Relaxed structures from a DFT study of CH2NCH adsorbed on Si-terminated CoSi2(111)

They can include metastable forms and reference structures, such as a clean host or a free molecule. Learned potentials proposed many of the starting structures, and made any amorphous part.

A slab (C2Co36H3NSi72), relaxed in rev-vdW-DF2 with the first 54 atoms held:
114
Lattice="11.3475 0 0 -5.6737 9.8272 0 0 0 27.5" pbc="T T F"
Si 0 2.184 6
Si 3.783 2.184 6
Si 7.565 2.184 6
Si -1.891 5.46 6
Si 1.891 5.46 6
Si 5.674 5.46 6
Si -3.782 8.735 6
Si 0 8.735 6
Si 3.783 8.735 6
Co 1.891 1.092 6.772
Co 5.674 1.092 6.772
Co 9.456 1.092 6.772
Co 0 4.368 6.772
Co 3.783 4.368 6.772
Co 7.565 4.368 6.772
Co -1.891 7.643 6.772
Co 1.891 7.643 6.772
Co 5.674 7.643 6.772
Si 0 0 7.544
Si 3.783 0 7.544
Si 7.565 0 7.544
Si -1.891 3.276 7.544
Si 1.891 3.276 7.544
Si 5.674 3.276 7.544
Si -3.783 6.552 7.544
Si 0 6.552 7.544
Si 3.783 6.552 7.544
Si 1.891 1.092 9.088
Si 5.674 1.092 9.088
Si 9.456 1.092 9.088
Si 0 4.368 9.088
Si 3.783 4.368 9.088
Si 7.565 4.368 9.088
Si -1.891 7.643 9.088
Si 1.891 7.643 9.088
Si 5.674 7.643 9.088
Co 0 0 9.861
Co 3.783 0 9.861
Co 7.565 0 9.861
Co -1.891 3.276 9.861
Co 1.891 3.276 9.861
Co 5.674 3.276 9.861
Co -3.783 6.552 9.861
Co 0 6.552 9.861
Co 3.783 6.552 9.861
Si 0 2.184 10.633
Si 3.783 2.184 10.633
Si 7.565 2.184 10.633
Si -1.891 5.46 10.633
Si 1.891 5.46 10.633
Si 5.674 5.46 10.633
Si -3.782 8.735 10.633
Si 0 8.735 10.633
Si 3.783 8.735 10.633
Si 1.925 3.244 12.192
Si -1.875 3.251 12.194
Si 5.698 3.251 12.183
Si -3.756 6.533 12.187
Si 0.024 6.544 12.19
Si 3.805 6.533 12.187
Si -5.648 9.81 12.187
Si -1.856 9.813 12.196
Si 1.911 9.814 12.183
Co 0.023 2.165 12.936
Co -1.864 5.446 12.935
Co 1.907 5.434 12.915
Co 5.697 5.442 12.945
Co -3.759 8.719 12.936
Co 3.805 8.723 12.939
Co 3.814 2.164 12.961
Co 7.577 2.162 12.967
Co 0.027 8.724 12.954
Si 1.913 1.08 13.709
Si 9.468 1.08 13.701
Si 0.017 4.351 13.703
Si 3.8 4.354 13.691
Si 7.585 4.355 13.683
Si -1.868 7.635 13.71
Si 1.914 7.625 13.685
Si 5.696 7.636 13.691
Si 5.689 1.072 13.761
Si 0.013 2.169 15.246
Si 1.901 5.437 15.216
Si -1.865 5.455 15.245
Si 5.685 5.482 15.249
Si -3.764 8.723 15.241
Si 3.816 8.709 15.247
Si 3.82 2.172 15.286
Si 7.546 2.152 15.282
Si 0.043 8.741 15.28
Co 1.905 1.093 16.017
Co 9.456 1.08 16
Co 0.017 4.355 16.01
Co 3.776 4.369 15.985
Co 7.584 4.366 15.968
Co -1.855 7.633 16.018
Co 1.917 7.599 15.97
Co 5.701 7.647 16.003
Co 5.668 1.06 16.127
Si -1.872 3.271 16.63
Si 0.008 0.003 16.678
Si 1.889 3.279 16.672
Si 5.654 3.424 16.715
Si 0.026 6.526 16.67
Si 3.797 6.544 16.661
Si -3.759 6.553 16.663
Si -1.956 9.779 16.661
Si 1.999 9.713 16.759
N 6.134 1.363 17.991
C 6.139 2.617 18.346
C 6.931 0.29 18.539
H 0.624 9.259 18.814
H 6.587 2.957 19.291
H 7.598 0.592 19.361

A slab (C2Co36H3NSi72), relaxed in rev-vdW-DF2 with the first 54 atoms held:
114
Lattice="11.3475 0 0 -5.6737 9.8272 0 0 0 27.5" pbc="T T F"
Si 0 2.184 6
Si 3.783 2.184 6
Si 7.565 2.184 6
Si -1.891 5.46 6
Si 1.891 5.46 6
Si 5.674 5.46 6
Si -3.782 8.735 6
Si 0 8.735 6
Si 3.783 8.735 6
Co 1.891 1.092 6.772
Co 5.674 1.092 6.772
Co 9.456 1.092 6.772
Co 0 4.368 6.772
Co 3.783 4.368 6.772
Co 7.565 4.368 6.772
Co -1.891 7.643 6.772
Co 1.891 7.643 6.772
Co 5.674 7.643 6.772
Si 0 0 7.544
Si 3.783 0 7.544
Si 7.565 0 7.544
Si -1.891 3.276 7.544
Si 1.891 3.276 7.544
Si 5.674 3.276 7.544
Si -3.783 6.552 7.544
Si 0 6.552 7.544
Si 3.783 6.552 7.544
Si 1.891 1.092 9.088
Si 5.674 1.092 9.088
Si 9.456 1.092 9.088
Si 0 4.368 9.088
Si 3.783 4.368 9.088
Si 7.565 4.368 9.088
Si -1.891 7.643 9.088
Si 1.891 7.643 9.088
Si 5.674 7.643 9.088
Co 0 0 9.861
Co 3.783 0 9.861
Co 7.565 0 9.861
Co -1.891 3.276 9.861
Co 1.891 3.276 9.861
Co 5.674 3.276 9.861
Co -3.783 6.552 9.861
Co 0 6.552 9.861
Co 3.783 6.552 9.861
Si 0 2.184 10.633
Si 3.783 2.184 10.633
Si 7.565 2.184 10.633
Si -1.891 5.46 10.633
Si 1.891 5.46 10.633
Si 5.674 5.46 10.633
Si -3.782 8.735 10.633
Si 0 8.735 10.633
Si 3.783 8.735 10.633
Si -1.86 3.26 12.192
Si 1.918 3.263 12.192
Si 5.696 3.266 12.187
Si -3.74 6.543 12.197
Si 0.029 6.524 12.188
Si 3.818 6.534 12.183
Si -5.646 9.812 12.192
Si -1.888 9.821 12.194
Si 1.911 9.804 12.188
Co 0.029 2.173 12.943
Co 7.586 2.167 12.932
Co -1.85 5.439 12.946
Co 1.921 5.446 12.94
Co 5.719 5.458 12.933
Co 0 8.712 12.915
Co 3.808 8.719 12.944
Co 3.797 2.18 12.957
Co -3.772 8.728 12.963
Si 1.91 1.088 13.743
Si 5.686 1.075 13.669
Si 9.484 1.082 13.7
Si 0.04 4.356 13.739
Si 3.818 4.375 13.711
Si 7.593 4.351 13.698
Si -1.888 7.626 13.715
Si 1.901 7.633 13.665
Si 5.681 7.628 13.745
Si 7.619 2.134 15.229
Si 5.744 5.439 15.237
Si 1.942 5.463 15.244
Si -0.039 8.715 15.216
Si 0.01 2.167 15.251
Si 3.797 2.203 15.27
Si -1.853 5.415 15.264
Si -3.812 8.73 15.288
Si 3.785 8.727 15.262
Co 1.849 7.669 15.935
Co 5.674 1.051 15.953
Co 9.488 1.074 16.012
Co 7.598 4.306 15.999
Co 3.87 4.447 16.016
Co -1.924 7.615 16.018
Co 1.916 1.117 16.069
Co 0.088 4.346 16.061
Co 5.631 7.594 16.081
Si 1.885 9.817 16.645
Si 5.753 3.137 16.713
Si -1.847 3.271 16.697
Si 7.554 6.505 16.694
Si -0.023 6.557 16.652
Si -5.658 9.8 16.713
Si -1.88 9.802 16.673
Si 1.951 3.275 16.842
Si 3.645 6.667 16.861
C 4.657 4.077 17.871
N 3.279 4.234 17.926
H 5.193 4.879 18.403
C 2.961 5.607 18.418
H 1.874 5.742 18.487
H 3.418 5.77 19.405

A slab (C2Co36H3NSi72), relaxed in rev-vdW-DF2 with the first 54 atoms held:
114
Lattice="11.3475 0 0 -5.6737 9.8272 0 0 0 27.5" pbc="T T F"
Si 0 2.184 6
Si 3.783 2.184 6
Si 7.565 2.184 6
Si -1.891 5.46 6
Si 1.891 5.46 6
Si 5.674 5.46 6
Si -3.782 8.735 6
Si 0 8.735 6
Si 3.783 8.735 6
Co 1.891 1.092 6.772
Co 5.674 1.092 6.772
Co 9.456 1.092 6.772
Co 0 4.368 6.772
Co 3.783 4.368 6.772
Co 7.565 4.368 6.772
Co -1.891 7.643 6.772
Co 1.891 7.643 6.772
Co 5.674 7.643 6.772
Si 0 0 7.544
Si 3.783 0 7.544
Si 7.565 0 7.544
Si -1.891 3.276 7.544
Si 1.891 3.276 7.544
Si 5.674 3.276 7.544
Si -3.783 6.552 7.544
Si 0 6.552 7.544
Si 3.783 6.552 7.544
Si 1.891 1.092 9.088
Si 5.674 1.092 9.088
Si 9.456 1.092 9.088
Si 0 4.368 9.088
Si 3.783 4.368 9.088
Si 7.565 4.368 9.088
Si -1.891 7.643 9.088
Si 1.891 7.643 9.088
Si 5.674 7.643 9.088
Co 0 0 9.861
Co 3.783 0 9.861
Co 7.565 0 9.861
Co -1.891 3.276 9.861
Co 1.891 3.276 9.861
Co 5.674 3.276 9.861
Co -3.783 6.552 9.861
Co 0 6.552 9.861
Co 3.783 6.552 9.861
Si 0 2.184 10.633
Si 3.783 2.184 10.633
Si 7.565 2.184 10.633
Si -1.891 5.46 10.633
Si 1.891 5.46 10.633
Si 5.674 5.46 10.633
Si -3.782 8.735 10.633
Si 0 8.735 10.633
Si 3.783 8.735 10.633
Si -1.856 3.259 12.193
Si 1.926 3.257 12.185
Si 5.702 3.259 12.194
Si -3.746 6.544 12.194
Si 0.037 6.529 12.193
Si 3.817 6.534 12.188
Si -5.641 9.81 12.192
Si -1.87 9.798 12.194
Si 1.923 9.807 12.19
Co 3.806 2.15 12.931
Co 0.035 2.171 12.944
Co 7.595 2.168 12.933
Co -1.862 5.447 12.94
Co 5.714 5.454 12.928
Co 0.025 8.715 12.934
Co 3.813 8.72 12.939
Co 1.923 5.439 12.951
Co -3.767 8.72 12.957
Si 1.91 1.081 13.734
Si 5.695 1.073 13.706
Si 9.482 1.079 13.706
Si 3.819 4.346 13.685
Si 0.025 4.356 13.705
Si 7.589 4.357 13.714
Si -1.876 7.633 13.72
Si 1.915 7.625 13.697
Si 5.685 7.625 13.742
Si 3.794 2.144 15.242
Si 7.603 2.164 15.239
Si 5.706 5.448 15.246
Si 0.015 8.716 15.249
Si -0.001 2.166 15.253
Si 1.957 5.421 15.261
Si -1.856 5.45 15.257
Si -3.796 8.741 15.279
Si 3.8 8.742 15.253
Co 5.692 1.063 16.011
Co 9.473 1.084 16.017
Co 3.905 4.297 15.985
Co 0.043 4.357 16.004
Co 7.602 4.371 16.024
Co -1.894 7.641 16.024
Co 1.908 7.629 15.988
Co 1.898 1.13 16.057
Co 5.648 7.609 16.07
Si 5.774 3.217 16.638
Si -1.865 3.278 16.686
Si 3.729 6.516 16.748
Si -3.774 6.554 16.701
Si 0.009 6.554 16.67
Si -5.664 9.813 16.718
Si -1.886 9.822 16.689
Si 1.902 9.804 16.688
Si 1.9 3.335 16.822
C 3.277 4.109 17.907
N 3.414 5.459 18.34
H 3.686 3.395 18.642
C 3.735 5.822 19.545
H 3.944 6.876 19.735
H 3.822 5.081 20.344

A slab (C2Co36H3NSi72), relaxed in rev-vdW-DF2 with the first 54 atoms held:
114
Lattice="11.3475 0 0 -5.6737 9.8272 0 0 0 27.5" pbc="T T F"
Si 0 2.184 6
Si 3.783 2.184 6
Si 7.565 2.184 6
Si -1.891 5.46 6
Si 1.891 5.46 6
Si 5.674 5.46 6
Si -3.782 8.735 6
Si 0 8.735 6
Si 3.783 8.735 6
Co 1.891 1.092 6.772
Co 5.674 1.092 6.772
Co 9.456 1.092 6.772
Co 0 4.368 6.772
Co 3.783 4.368 6.772
Co 7.565 4.368 6.772
Co -1.891 7.643 6.772
Co 1.891 7.643 6.772
Co 5.674 7.643 6.772
Si 0 0 7.544
Si 3.783 0 7.544
Si 7.565 0 7.544
Si -1.891 3.276 7.544
Si 1.891 3.276 7.544
Si 5.674 3.276 7.544
Si -3.783 6.552 7.544
Si 0 6.552 7.544
Si 3.783 6.552 7.544
Si 1.891 1.092 9.088
Si 5.674 1.092 9.088
Si 9.456 1.092 9.088
Si 0 4.368 9.088
Si 3.783 4.368 9.088
Si 7.565 4.368 9.088
Si -1.891 7.643 9.088
Si 1.891 7.643 9.088
Si 5.674 7.643 9.088
Co 0 0 9.861
Co 3.783 0 9.861
Co 7.565 0 9.861
Co -1.891 3.276 9.861
Co 1.891 3.276 9.861
Co 5.674 3.276 9.861
Co -3.783 6.552 9.861
Co 0 6.552 9.861
Co 3.783 6.552 9.861
Si 0 2.184 10.633
Si 3.783 2.184 10.633
Si 7.565 2.184 10.633
Si -1.891 5.46 10.633
Si 1.891 5.46 10.633
Si 5.674 5.46 10.633
Si -3.782 8.735 10.633
Si 0 8.735 10.633
Si 3.783 8.735 10.633
Si -1.869 3.252 12.19
Si 1.929 3.255 12.195
Si 5.704 3.257 12.194
Si -3.747 6.537 12.188
Si 0.031 6.54 12.195
Si 3.815 6.535 12.191
Si -5.636 9.81 12.187
Si -1.852 9.816 12.186
Si 1.922 9.81 12.194
Co 0.023 2.168 12.93
Co 7.585 2.164 12.94
Co -1.865 5.436 12.931
Co 1.92 5.443 12.936
Co 5.707 5.45 12.933
Co -3.747 8.723 12.943
Co 3.819 8.72 12.932
Co 3.818 2.17 12.958
Co 0.032 8.726 12.955
Si 1.914 1.079 13.686
Si 9.477 1.077 13.711
Si 0.023 4.354 13.703
Si 3.808 4.356 13.708
Si 7.585 4.353 13.713
Si -1.866 7.629 13.687
Si 1.916 7.632 13.707
Si 5.702 7.633 13.705
Si 5.694 1.076 13.753
Si 0.008 2.173 15.242
Si 7.593 2.174 15.246
Si -1.874 5.432 15.241
Si 5.696 5.464 15.236
Si 3.819 8.714 15.235
Si 3.826 2.141 15.292
Si 1.912 5.446 15.251
Si -3.757 8.724 15.272
Si 0.007 8.756 15.29
Co 1.896 1.087 15.965
Co 9.465 1.082 16.022
Co 7.58 4.344 16.024
Co 0.017 4.353 16.008
Co 3.801 4.356 16.009
Co -1.874 7.613 15.966
Co 1.909 7.631 16.008
Co 5.693 7.632 16.014
Co 5.743 1.109 16.129
Si -1.871 3.27 16.692
Si 1.899 3.267 16.67
Si 5.676 3.33 16.668
Si -3.765 6.535 16.675
Si 0.01 6.535 16.665
Si 3.791 6.542 16.686
Si -5.664 9.823 16.675
Si 1.958 9.774 16.666
Si -1.902 9.803 16.765
C 6.017 1.275 18.147
H 6.904 1.791 18.562
C 4.009 0.102 18.707
N 5.211 0.807 19.022
H -1.627 8.915 19.14
H 3.143 0.613 19.16

A slab (C2Co36H3NSi72), relaxed in rev-vdW-DF2 with the first 54 atoms held:
114
Lattice="11.3475 0 0 -5.6737 9.8272 0 0 0 27.5" pbc="T T F"
Si 0 2.184 6
Si 3.783 2.184 6
Si 7.565 2.184 6
Si -1.891 5.46 6
Si 1.891 5.46 6
Si 5.674 5.46 6
Si -3.782 8.735 6
Si 0 8.735 6
Si 3.783 8.735 6
Co 1.891 1.092 6.772
Co 5.674 1.092 6.772
Co 9.456 1.092 6.772
Co 0 4.368 6.772
Co 3.783 4.368 6.772
Co 7.565 4.368 6.772
Co -1.891 7.643 6.772
Co 1.891 7.643 6.772
Co 5.674 7.643 6.772
Si 0 0 7.544
Si 3.783 0 7.544
Si 7.565 0 7.544
Si -1.891 3.276 7.544
Si 1.891 3.276 7.544
Si 5.674 3.276 7.544
Si -3.783 6.552 7.544
Si 0 6.552 7.544
Si 3.783 6.552 7.544
Si 1.891 1.092 9.088
Si 5.674 1.092 9.088
Si 9.456 1.092 9.088
Si 0 4.368 9.088
Si 3.783 4.368 9.088
Si 7.565 4.368 9.088
Si -1.891 7.643 9.088
Si 1.891 7.643 9.088
Si 5.674 7.643 9.088
Co 0 0 9.861
Co 3.783 0 9.861
Co 7.565 0 9.861
Co -1.891 3.276 9.861
Co 1.891 3.276 9.861
Co 5.674 3.276 9.861
Co -3.783 6.552 9.861
Co 0 6.552 9.861
Co 3.783 6.552 9.861
Si 0 2.184 10.633
Si 3.783 2.184 10.633
Si 7.565 2.184 10.633
Si -1.891 5.46 10.633
Si 1.891 5.46 10.633
Si 5.674 5.46 10.633
Si -3.782 8.735 10.633
Si 0 8.735 10.633
Si 3.783 8.735 10.633
Si -1.866 3.257 12.187
Si 1.917 3.252 12.193
Si 5.7 3.267 12.194
Si -3.754 6.534 12.193
Si 0.033 6.53 12.19
Si 3.826 6.522 12.194
Si -5.649 9.807 12.183
Si -1.865 9.811 12.194
Si 1.926 9.809 12.194
Co 0.023 2.164 12.948
Co 3.81 2.17 12.941
Co 7.579 2.178 12.931
Co -1.866 5.443 12.939
Co 1.926 5.439 12.934
Co -3.762 8.723 12.941
Co 0.026 8.718 12.935
Co 3.814 8.699 12.933
Co 5.715 5.443 12.957
Si 1.911 1.081 13.703
Si 5.695 1.081 13.714
Si 9.467 1.07 13.684
Si 0.024 4.35 13.695
Si 7.6 4.349 13.741
Si 3.813 4.357 13.721
Si -1.872 7.63 13.704
Si 1.915 7.625 13.709
Si 5.702 7.633 13.733
Si 7.581 2.171 15.248
Si 1.926 5.439 15.249
Si -3.735 8.716 15.249
Si 0.009 8.714 15.242
Si 3.819 8.694 15.244
Si -0.021 2.143 15.258
Si 3.796 2.175 15.256
Si -1.861 5.466 15.251
Si 5.736 5.464 15.28
Co 9.375 1.017 15.983
Co 1.891 1.082 16.003
Co 5.683 1.094 16.026
Co 0.029 4.352 15.985
Co 3.832 4.365 16.025
Co -1.864 7.634 16.014
Co 1.916 7.613 16.016
Co 7.637 4.331 16.07
Co 5.712 7.681 16.057
Si 1.827 9.765 16.645
Si 3.789 0.004 16.684
Si -1.8 3.24 16.746
Si 1.919 3.277 16.661
Si 5.699 3.277 16.708
Si -3.759 6.537 16.717
Si 0.021 6.527 16.687
Si 3.812 6.546 16.692
Si 0.028 0.059 16.818
C 10 0.833 17.905
N 9.864 2.184 18.337
H 9.592 0.12 18.642
C 9.545 2.549 19.542
H -2.012 3.603 19.731
H 9.46 1.809 20.343
